Relaxed structures: Pnma NiSi(111) on P63/mcm Ti5Si3(10-10)

2 cells of NiSi(111) on 2 of Ti5Si3(10-10), with [10-1] along [1-210]; the film is strained by +3.6% and −3.5% in the plane and +0.3% along its normal. The learned potential PET-MAD placed the film on the substrate, for up to three pairs of terminations. DFT then relaxed up to 6 Å on each side of the interface, with the rest of the substrate held and the rest of the film rigid, and the same atoms of each slab alone.

The interface (40 Ni, 64 Si and 40 Ti atoms), relaxed in r2SCAN+rVV10:
144
Lattice="0 7.44 0 -10.207 0 0 0 0 38.4" pbc="T T F"
Si -8.942 2.916 7.3
Si -3.839 2.916 7.3
Si -6.37 4.53 7.301
Si -1.266 4.53 7.301
Ti -6.388 1.917 7.403
Ti -1.284 1.917 7.403
Ti -8.926 5.529 7.402
Ti -3.823 5.529 7.402
Ti -8.932 0.944 8.883
Ti -3.829 0.944 8.883
Ti -6.378 6.496 8.883
Ti -1.275 6.496 8.883
Ti -7.655 3.721 9.444
Ti -2.551 3.721 9.444
Ti -5.104 3.72 9.451
Ti 0 3.72 9.451
Si -6.381 1.449 9.833
Si -1.277 1.449 9.833
Si -8.931 5.991 9.832
Si -3.827 5.991 9.832
Si -8.929 2.254 11.209
Si -3.825 2.254 11.209
Si -6.379 5.185 11.21
Si -1.275 5.185 11.21
Ti -7.655 0 11.6
Ti -5.104 0 11.601
Ti -2.551 0 11.6
Ti 0 0 11.601
Ti -6.379 2.79 12.117
Ti -1.276 2.79 12.117
Ti -8.931 4.65 12.117
Ti -3.828 4.65 12.117
Si -6.352 0.8 13.727
Si -1.258 0.81 13.737
Ti -8.911 1.851 13.721
Ti -3.817 1.869 13.749
Ti -6.385 5.566 13.748
Ti -1.287 5.585 13.731
Si -8.947 6.635 13.733
Si -3.826 6.638 13.728
Ti -6.376 2.807 15.288
Ti -1.286 2.838 15.275
Ti -8.965 4.63 15.289
Ti -3.863 4.605 15.256
Ti -7.638 0.004 15.844
Ti -2.546 0.051 15.882
Ti -5.083 7.38 15.87
Ti -0.005 7.422 15.91
Si -8.92 2.261 16.222
Si -3.869 2.272 16.304
Si -6.404 5.138 16.305
Si -1.436 5.209 16.262
Si -6.331 1.44 17.499
Si -8.818 6.007 17.549
Si -1.206 1.535 17.622
Si -3.778 5.87 17.558
Ti -10.186 3.865 17.809
Ti -7.682 3.638 18.131
Ti -5.135 3.681 18.207
Ti -2.536 3.728 18.194
Ti -3.804 0.783 18.459
Ti -8.813 1.001 18.494
Ti -6.362 6.428 18.539
Ti -1.188 6.574 18.556
Ni -6.068 1.372 19.683
Ni -8.907 5.968 19.8
Ni -3.816 2.535 20.059
Si -9.611 3.092 20.107
Ni -0.861 4.682 20.141
Si -1.962 1.085 20.306
Si -7.12 4.597 20.463
Ni -4.884 4.875 20.744
Si -7.655 0.175 20.839
Ni -9.899 0.984 20.775
Si -4.984 7.112 20.796
Ni -2.701 6.397 20.932
Si -2.755 4.14 20.996
Ni -7.766 2.465 21.123
Si -5.538 2.734 21.398
Si -0.39 6.423 21.39
Ni -3.7 1.08 22.043
Ni -8.948 4.686 21.956
Ni -1.519 2.516 22.143
Ni -6.61 6.102 22.249
Si -9.947 0.851 23.009
Si -4.829 4.59 23.015
Ni -7.624 0.92 23.195
Ni -2.504 4.712 23.231
Si -7.828 3.204 23.328
Si -2.661 6.956 23.303
Si -5.306 0.14 23.415
Si -0.233 3.829 23.461
Ni -5.463 2.403 23.624
Ni -0.368 6.101 23.644
Si -3.15 2.54 23.766
Si -8.289 6.19 23.763
Ni -1.425 1.005 24.509
Ni -6.535 4.696 24.514
Ni -9.389 2.262 24.808
Ni -4.291 6.014 24.785
Si -7.652 0.727 25.487
Si -2.549 4.447 25.487
Ni -5.352 0.858 25.71
Ni -0.248 4.578 25.71
Si -3.018 0.045 25.935
Si -5.522 3.095 25.857
Si -8.121 3.765 25.935
Si -0.418 6.815 25.857
Ni -3.192 2.28 26.083
Ni -8.295 6 26.083
Si -0.89 2.412 26.306
Si -5.993 6.132 26.306
Ni -9.343 0.86 27.002
Ni -4.239 4.58 27.002
Ni -7.122 2.17 27.267
Ni -2.019 5.89 27.267
Si -5.334 0.642 27.991
Si -0.23 4.362 27.991
Ni -3.048 0.779 28.158
Ni -8.151 4.499 28.158
Si -3.21 3.023 28.363
Si -8.313 6.743 28.363
Si -5.854 3.636 28.456
Si -0.75 7.356 28.456
Ni -0.891 2.183 28.558
Ni -5.995 5.903 28.558
Si -8.803 2.357 28.778
Si -3.7 6.077 28.778
Ni -6.999 0.766 29.493
Ni -1.895 4.486 29.493
Ni -4.789 2.079 29.842
Ni -9.893 5.799 29.842
Si -3.037 0.638 30.506
Si -8.141 4.358 30.506
Ni -0.694 0.613 30.664
Ni -5.797 4.333 30.664
Si -1.022 2.825 30.889
Si -6.126 6.545 30.889
Ni -8.931 2.167 30.987
Si -3.488 3.589 30.954
Ni -3.828 5.887 30.987
Si -8.591 7.309 30.954
Si -6.706 2.359 31.166
Si -1.602 6.079 31.166

The strained slab of Pnma NiSi(111) alone (40 Ni and 40 Si atoms), relaxed in r2SCAN+rVV10:
80
Lattice="0 7.44 0 -10.207 0 0 0 0 25.6" pbc="T T F"
Ni -5.809 1.318 7.094
Ni -0.706 5.038 7.094
Ni -3.529 2.389 7.45
Ni -8.632 6.109 7.45
Si -1.84 0.914 7.812
Si -6.943 4.634 7.812
Si -9.918 3.368 8.103
Si -4.814 7.088 8.103
Si -7.511 0.402 8.155
Ni -9.758 1.124 8.183
Si -2.408 4.122 8.155
Ni -4.655 4.844 8.183
Ni -7.723 2.619 8.483
Ni -2.62 6.339 8.483
Si -5.398 2.748 8.688
Si -0.295 6.468 8.688
Ni -3.588 1.069 9.457
Ni -8.692 4.789 9.457
Ni -1.431 2.47 9.558
Ni -6.535 6.19 9.558
Si -9.877 0.878 10.377
Si -4.774 4.598 10.377
Ni -7.562 0.97 10.543
Ni -2.459 4.69 10.544
Si -7.691 3.212 10.719
Si -2.588 6.932 10.719
Si -5.248 0.158 10.768
Si -0.144 3.878 10.768
Ni -5.398 2.409 10.943
Ni -0.294 6.128 10.943
Si -3.091 2.559 11.153
Si -8.195 6.279 11.153
Ni -1.349 1.009 11.88
Ni -6.453 4.729 11.88
Ni -9.332 2.307 12.149
Ni -4.229 6.027 12.149
Si -7.583 0.749 12.844
Si -2.48 4.468 12.844
Ni -5.283 0.88 13.067
Ni -0.179 4.6 13.067
Si -5.453 3.116 13.214
Si -0.349 6.836 13.214
Si -2.949 0.066 13.293
Si -8.052 3.786 13.293
Ni -3.123 2.302 13.44
Ni -8.226 6.022 13.44
Si -0.821 2.433 13.663
Si -5.924 6.153 13.663
Ni -9.274 0.881 14.359
Ni -4.17 4.601 14.359
Ni -7.053 2.191 14.624
Ni -1.95 5.911 14.624
Si -5.265 0.663 15.348
Si -0.161 4.383 15.348
Ni -2.979 0.8 15.515
Ni -8.082 4.52 15.515
Si -3.141 3.045 15.72
Si -8.244 6.764 15.72
Si -5.785 3.657 15.813
Si -0.681 7.377 15.813
Ni -0.822 2.204 15.915
Ni -5.926 5.924 15.915
Si -8.734 2.378 16.135
Si -3.631 6.098 16.135
Ni -6.93 0.787 16.851
Ni -1.826 4.507 16.851
Ni -4.721 2.1 17.199
Ni -9.824 5.821 17.199
Si -2.968 0.659 17.863
Si -8.072 4.379 17.863
Ni -0.625 0.634 18.021
Ni -5.729 4.354 18.021
Si -0.953 2.846 18.246
Si -6.057 6.566 18.246
Ni -8.862 2.188 18.344
Si -3.419 3.61 18.311
Ni -3.759 5.908 18.344
Si -8.523 7.33 18.311
Si -6.637 2.38 18.523
Si -1.533 6.1 18.523

The interface (40 Ni, 64 Si and 40 Ti atoms), relaxed in r2SCAN+rVV10:
144
Lattice="0 7.44 0 -10.207 0 0 0 0 38.4" pbc="T T F"
Si -8.942 2.916 7.29
Si -3.839 2.916 7.29
Si -6.37 4.53 7.29
Si -1.266 4.53 7.29
Ti -6.388 1.917 7.393
Ti -1.284 1.917 7.393
Ti -8.926 5.529 7.392
Ti -3.823 5.529 7.392
Ti -8.932 0.944 8.872
Ti -3.829 0.944 8.872
Ti -6.378 6.496 8.873
Ti -1.275 6.496 8.873
Ti -7.655 3.721 9.434
Ti -5.104 3.72 9.441
Ti -2.551 3.721 9.434
Ti 0 3.72 9.441
Si -6.381 1.449 9.823
Si -1.277 1.449 9.823
Si -8.931 5.991 9.822
Si -3.827 5.991 9.822
Si -8.929 2.254 11.198
Si -3.825 2.254 11.198
Si -6.379 5.185 11.2
Si -1.275 5.185 11.2
Ti -7.655 0 11.59
Ti -5.104 0 11.591
Ti -2.551 0 11.59
Ti 0 0 11.591
Ti -6.379 2.79 12.107
Ti -1.276 2.79 12.107
Ti -8.931 4.65 12.107
Ti -3.828 4.65 12.107
Si -6.426 0.801 13.718
Si -1.28 0.801 13.726
Ti -8.954 1.861 13.736
Ti -3.84 1.853 13.722
Ti -6.358 5.58 13.704
Ti -1.243 5.567 13.75
Si -8.915 6.636 13.732
Si -3.783 6.63 13.709
Ti -3.757 4.572 15.208
Ti -6.398 2.797 15.286
Ti -1.277 2.806 15.318
Ti -8.909 4.633 15.313
Ti -5.096 0.011 15.794
Ti -10.203 0.009 15.886
Ti -2.525 0.005 15.87
Ti -7.662 7.372 15.917
Si -6.196 5.161 16.194
Si -8.94 2.253 16.275
Si -3.856 2.266 16.256
Si -1.255 5.171 16.312
Si -3.872 5.88 17.386
Si -6.361 1.452 17.531
Si -1.281 1.487 17.622
Si -9.009 5.979 17.669
Ti -7.643 3.881 17.825
Ti -2.625 3.706 18.047
Ti -5.176 3.673 18.218
Ti -0.011 3.683 18.212
Ti -3.806 0.802 18.375
Ti -6.291 6.477 18.431
Ti -8.868 0.954 18.585
Ti -1.177 6.561 18.595
Ni -3.607 5.765 19.55
Ni -1.673 2.157 19.888
Ni -7.929 2.908 19.882
Si -6.387 1.292 19.958
Ni -9.252 5.095 20.201
Si -1.556 4.563 20.266
Si -6.767 4.699 20.319
Ni -4.192 1.704 20.543
Si -2.465 0.126 20.637
Si -4.133 3.852 20.577
Si -9.589 7.295 20.66
Si -9.923 2.808 20.837
Ni -7.281 6.777 20.803
Si -4.955 6.909 20.913
Ni -8.253 1.411 21.736
Ni -6.035 2.964 21.737
Ni -3.068 5.273 21.878
Ni -0.935 6.382 21.91
Si -9.316 4.944 22.542
Si -4.263 1.285 22.697
Ni -1.933 1.377 22.745
Ni -7.021 5.095 22.824
Si -2.068 3.613 23.038
Si -9.898 0.497 23.093
Si -4.756 4.276 23.088
Si -7.225 7.331 23.065
Ni -9.999 2.794 23.154
Ni -4.918 6.57 23.23
Si -7.69 2.95 23.388
Si -2.595 6.742 23.503
Ni -0.79 5.109 24.145
Ni -5.954 1.435 24.154
Ni -3.712 2.711 24.446
Ni -8.82 6.399 24.441
Si -1.968 1.155 25.125
Si -7.072 4.875 25.125
Ni -9.874 1.286 25.348
Ni -4.771 5.006 25.348
Si -10.045 3.522 25.495
Si -4.941 7.242 25.495
Si -7.54 0.472 25.574
Si -2.437 4.192 25.574
Ni -7.715 2.708 25.721
Ni -2.611 6.428 25.721
Si -5.413 2.839 25.944
Si -0.309 6.559 25.944
Ni -3.66 1.305 26.616
Ni -8.764 5.025 26.616
Ni -1.445 2.6 26.907
Ni -6.548 6.32 26.907
Si -9.878 1.054 27.617
Si -4.774 4.774 27.617
Ni -7.575 1.19 27.831
Ni -2.471 4.91 27.831
Si -5.287 0.391 28.034
Si -7.75 3.444 27.979
Si -0.184 4.111 28.034
Si -2.646 7.164 27.979
Ni -5.429 2.632 28.228
Ni -0.325 6.352 28.228
Si -3.123 2.751 28.418
Si -8.227 6.471 28.418
Ni -1.367 1.174 29.129
Ni -6.471 4.894 29.129
Ni -9.409 2.559 29.332
Ni -4.306 6.279 29.332
Si -7.668 1 30.177
Si -2.565 4.72 30.177
Ni -5.356 0.989 30.277
Ni -0.253 4.709 30.277
Si -3.055 0.31 30.541
Si -8.158 4.03 30.541
Ni -3.392 2.571 30.613
Ni -8.496 6.291 30.613
Si -5.843 3.12 30.66
Si -0.74 6.84 30.66
Si -1.087 2.695 30.891
Si -6.19 6.415 30.891
Ni -9.699 1.099 31.186
Ni -4.596 4.819 31.186

The strained slab of Pnma NiSi(111) alone (40 Ni and 40 Si atoms), relaxed in r2SCAN+rVV10:
80
Lattice="0 7.44 0 -10.207 0 0 0 0 25.6" pbc="T T F"
Ni -7.816 2.945 7.097
Ni -2.713 6.665 7.097
Si -6.228 1.339 7.401
Si -1.124 5.059 7.401
Si -9.374 0.033 7.741
Si -1.533 0.943 7.708
Ni -3.927 1.506 7.745
Si -4.271 3.753 7.741
Si -6.636 4.663 7.708
Ni -9.03 5.226 7.745
Si -9.852 3.074 8.115
Ni -1.967 3.083 8.054
Ni -7.071 6.803 8.054
Si -4.748 6.794 8.115
Ni -8.137 1.495 8.972
Ni -3.033 5.215 8.972
Ni -5.955 2.874 9.168
Ni -0.852 6.594 9.168
Si -4.213 1.277 9.919
Si -9.316 4.997 9.919
Ni -1.907 1.402 10.108
Ni -7.01 5.122 10.108
Si -9.783 0.59 10.339
Si -2.044 3.647 10.282
Si -4.679 4.31 10.338
Si -7.147 7.367 10.282
Ni -9.954 2.836 10.47
Ni -4.851 6.556 10.47
Si -7.653 2.979 10.707
Si -2.549 6.699 10.707
Ni -5.891 1.421 11.436
Ni -0.788 5.141 11.436
Ni -3.677 2.724 11.699
Ni -8.78 6.444 11.699
Si -1.929 1.164 12.397
Si -7.032 4.884 12.397
Ni -9.835 1.295 12.62
Ni -4.731 5.015 12.62
Si -7.501 0.481 12.846
Si -10.005 3.531 12.767
Si -2.397 4.201 12.846
Si -4.902 7.251 12.767
Ni -7.675 2.717 12.993
Ni -2.571 6.437 12.993
Si -5.373 2.848 13.216
Si -0.27 6.568 13.216
Ni -3.62 1.314 13.888
Ni -8.724 5.034 13.888
Ni -1.405 2.609 14.178
Ni -6.509 6.329 14.178
Si -9.838 1.063 14.889
Si -4.735 4.783 14.889
Ni -7.535 1.199 15.102
Ni -2.432 4.919 15.102
Si -5.248 0.4 15.305
Si -7.71 3.453 15.251
Si -0.144 4.12 15.305
Si -2.607 7.173 15.251
Ni -5.389 2.641 15.5
Ni -0.286 6.361 15.5
Si -3.083 2.76 15.689
Si -8.187 6.48 15.689
Ni -1.327 1.183 16.401
Ni -6.431 4.903 16.401
Ni -9.37 2.568 16.604
Ni -4.266 6.288 16.604
Si -7.628 1.009 17.449
Si -2.525 4.729 17.449
Ni -5.316 0.998 17.549
Ni -0.213 4.718 17.549
Si -3.015 0.319 17.813
Si -8.119 4.039 17.813
Ni -3.353 2.58 17.884
Si -5.804 3.129 17.932
Ni -8.456 6.3 17.884
Si -0.7 6.849 17.932
Si -1.047 2.704 18.163
Si -6.151 6.424 18.163
Ni -9.66 1.108 18.458
Ni -4.556 4.828 18.458

The interface (40 Ni, 64 Si and 40 Ti atoms), relaxed in r2SCAN+rVV10:
144
Lattice="0 7.44 0 -10.207 0 0 0 0 38.4" pbc="T T F"
Si -8.942 2.916 7.17
Si -3.839 2.916 7.17
Si -6.37 4.53 7.171
Si -1.266 4.53 7.171
Ti -6.388 1.917 7.274
Ti -1.284 1.917 7.274
Ti -8.926 5.529 7.273
Ti -3.823 5.529 7.273
Ti -8.932 0.944 8.753
Ti -3.829 0.944 8.753
Ti -6.378 6.496 8.754
Ti -1.275 6.496 8.754
Ti -7.655 3.721 9.315
Ti -5.104 3.72 9.322
Ti -2.551 3.721 9.315
Ti 0 3.72 9.322
Si -6.381 1.449 9.704
Si -1.277 1.449 9.704
Si -8.931 5.991 9.703
Si -3.827 5.991 9.703
Si -8.929 2.254 11.079
Si -3.825 2.254 11.079
Si -6.379 5.185 11.081
Si -1.275 5.185 11.081
Ti -7.655 0 11.471
Ti -5.104 0 11.472
Ti -2.551 0 11.471
Ti 0 0 11.472
Ti -6.379 2.79 11.988
Ti -1.276 2.79 11.988
Ti -8.931 4.65 11.988
Ti -3.828 4.65 11.988
Si -6.372 0.805 13.602
Si -1.283 0.806 13.591
Ti -8.928 1.874 13.631
Ti -3.824 1.859 13.612
Ti -6.383 5.578 13.611
Ti -1.276 5.581 13.611
Si -8.919 6.641 13.597
Si -3.844 6.635 13.604
Ti -1.258 2.838 15.126
Ti -8.923 4.61 15.143
Ti -6.368 2.806 15.181
Ti -3.829 4.628 15.181
Ti -7.639 0.036 15.742
Ti -0.005 0.024 15.705
Ti -2.562 7.419 15.729
Ti -5.106 0.019 15.771
Si -3.773 2.258 16.142
Si -6.386 5.177 16.124
Si -1.262 5.159 16.138
Si -8.928 2.28 16.209
Si -1.267 1.53 17.314
Si -8.952 5.984 17.312
Si -6.448 1.506 17.501
Si -3.832 5.946 17.452
Ti -5.1 3.674 17.887
Ti -2.566 3.686 18.028
Ti -7.653 3.797 18.04
Ti -0.018 3.752 18.065
Ti -1.261 6.566 18.288
Ti -3.748 0.952 18.44
Ti -6.434 6.513 18.36
Ti -8.941 0.973 18.524
Si -1.168 1.644 19.602
Si -9.045 5.843 19.593
Ni -3.712 5.299 19.763
Si -5.816 0.853 20.02
Si -5.919 4.741 19.998
Si -4.25 2.888 20.25
Si -8.91 3.358 20.241
Si -1.34 4.792 20.186
Si -2.587 7.079 20.395
Ni -6.749 2.78 20.47
Ni -7.845 0.036 20.747
Ni -0.311 7.136 20.723
Ni -2.676 1.606 21.344
Ni -7.687 5.076 21.314
Ni -5.489 6.478 21.42
Ni -0.505 2.948 21.467
Si -8.958 1.415 22.083
Si -3.717 5.039 22.109
Ni -6.474 1.324 22.435
Ni -1.389 5.166 22.468
Si -4.246 0.545 22.668
Ni -4.387 2.877 22.708
Si -6.677 3.562 22.677
Si -9.352 4.299 22.703
Si -1.584 7.414 22.699
Ni -9.417 6.589 22.85
Si -7.139 6.627 23.002
Si -2.125 3.029 23.067
Ni -5.384 5.111 23.722
Ni -0.303 1.461 23.754
Ni -8.302 2.685 24.028
Ni -3.181 6.419 24.024
Si -6.543 1.145 24.7
Si -1.429 4.876 24.741
Ni -4.247 1.302 24.944
Ni -9.351 5.022 24.944
Si -4.418 3.539 25.091
Si -9.521 7.259 25.091
Si -1.913 0.489 25.169
Si -7.017 4.209 25.169
Ni -2.088 2.724 25.317
Ni -7.191 6.445 25.317
Si -9.993 2.856 25.54
Si -4.889 6.576 25.54
Ni -8.237 1.318 26.216
Ni -3.134 5.038 26.216
Ni -6.019 2.616 26.511
Ni -0.915 6.336 26.511
Si -4.263 1.066 27.214
Si -9.367 4.786 27.214
Ni -1.957 1.206 27.431
Ni -7.061 4.926 27.431
Si -9.87 0.413 27.638
Si -2.111 3.471 27.592
Si -4.766 4.133 27.638
Si -7.215 7.191 27.592
Ni -10.015 2.651 27.812
Ni -4.912 6.371 27.812
Si -7.708 2.746 28.01
Si -2.604 6.466 28.01
Ni -5.932 1.18 28.785
Ni -0.829 4.9 28.785
Ni -3.776 2.567 28.899
Ni -8.88 6.287 28.899
Si -1.962 0.923 29.707
Si -7.065 4.643 29.707
Ni -9.845 1.033 29.871
Ni -4.741 4.753 29.871
Si -7.637 0.284 30.207
Ni -7.815 2.54 30.229
Si -10.075 3.255 30.168
Si -2.533 4.004 30.207
Ni -2.711 6.26 30.229
Si -4.971 6.974 30.168
Si -5.521 2.719 30.54
Si -0.417 6.439 30.54
Ni -3.854 1.243 30.92
Ni -8.957 4.963 30.92
Ni -1.547 2.376 31.305
Ni -6.65 6.096 31.305

The strained slab of Pnma NiSi(111) alone (40 Ni and 40 Si atoms), relaxed in r2SCAN+rVV10:
80
Lattice="0 7.44 0 -10.207 0 0 0 0 25.6" pbc="T T F"
Si -0.607 1.266 7.1
Si -5.711 4.986 7.1
Si -3.869 0.049 7.25
Si -8.973 3.769 7.25
Ni -8.597 1.518 7.288
Ni -3.494 5.238 7.288
Si -6.371 0.824 7.359
Si -1.268 4.544 7.359
Ni -6.621 3.036 7.607
Ni -1.517 6.756 7.607
Si -4.253 3.042 7.684
Si -9.357 6.762 7.684
Ni -2.575 1.554 8.374
Ni -7.679 5.274 8.374
Ni -0.372 2.891 8.729
Ni -5.476 6.611 8.729
Si -8.796 1.278 9.47
Si -3.692 4.998 9.47
Ni -6.488 1.438 9.698
Ni -1.385 5.159 9.698
Si -6.644 3.701 9.791
Si -1.541 7.421 9.791
Si -4.156 0.607 9.857
Si -9.26 4.327 9.857
Ni -4.34 2.848 10.052
Ni -9.443 6.568 10.052
Si -2.051 2.984 10.231
Si -7.155 6.704 10.231
Ni -0.277 1.451 10.981
Ni -5.38 5.171 10.981
Ni -8.261 2.758 11.236
Ni -3.158 6.478 11.236
Si -6.511 1.18 11.945
Si -1.407 4.899 11.945
Ni -4.216 1.324 12.164
Ni -9.319 5.044 12.164
Si -4.386 3.561 12.312
Si -9.489 7.281 12.312
Si -1.882 0.511 12.39
Si -6.985 4.231 12.39
Ni -2.056 2.746 12.538
Ni -7.159 6.466 12.538
Si -9.961 2.878 12.761
Si -4.857 6.598 12.761
Ni -8.206 1.339 13.437
Ni -3.102 5.06 13.437
Ni -5.987 2.638 13.732
Ni -0.884 6.358 13.732
Si -4.232 1.088 14.435
Si -9.335 4.808 14.435
Ni -1.925 1.227 14.651
Ni -7.029 4.947 14.651
Si -2.079 3.493 14.812
Si -7.183 7.213 14.812
Si -9.838 0.434 14.859
Si -4.734 4.154 14.859
Ni -9.984 2.673 15.033
Ni -4.88 6.393 15.033
Si -7.676 2.768 15.231
Si -2.572 6.488 15.231
Ni -5.901 1.202 16.006
Ni -0.797 4.922 16.006
Ni -3.744 2.589 16.119
Ni -8.848 6.308 16.119
Si -1.93 0.945 16.928
Si -7.034 4.665 16.928
Ni -9.813 1.055 17.092
Ni -4.71 4.775 17.092
Si -7.605 0.306 17.427
Si -10.043 3.276 17.389
Si -2.501 4.026 17.427
Si -4.94 6.996 17.389
Ni -7.783 2.562 17.45
Ni -2.679 6.282 17.45
Si -5.489 2.741 17.761
Si -0.385 6.461 17.761
Ni -3.822 1.265 18.141
Ni -8.925 4.985 18.141
Ni -1.515 2.398 18.526
Ni -6.619 6.118 18.526
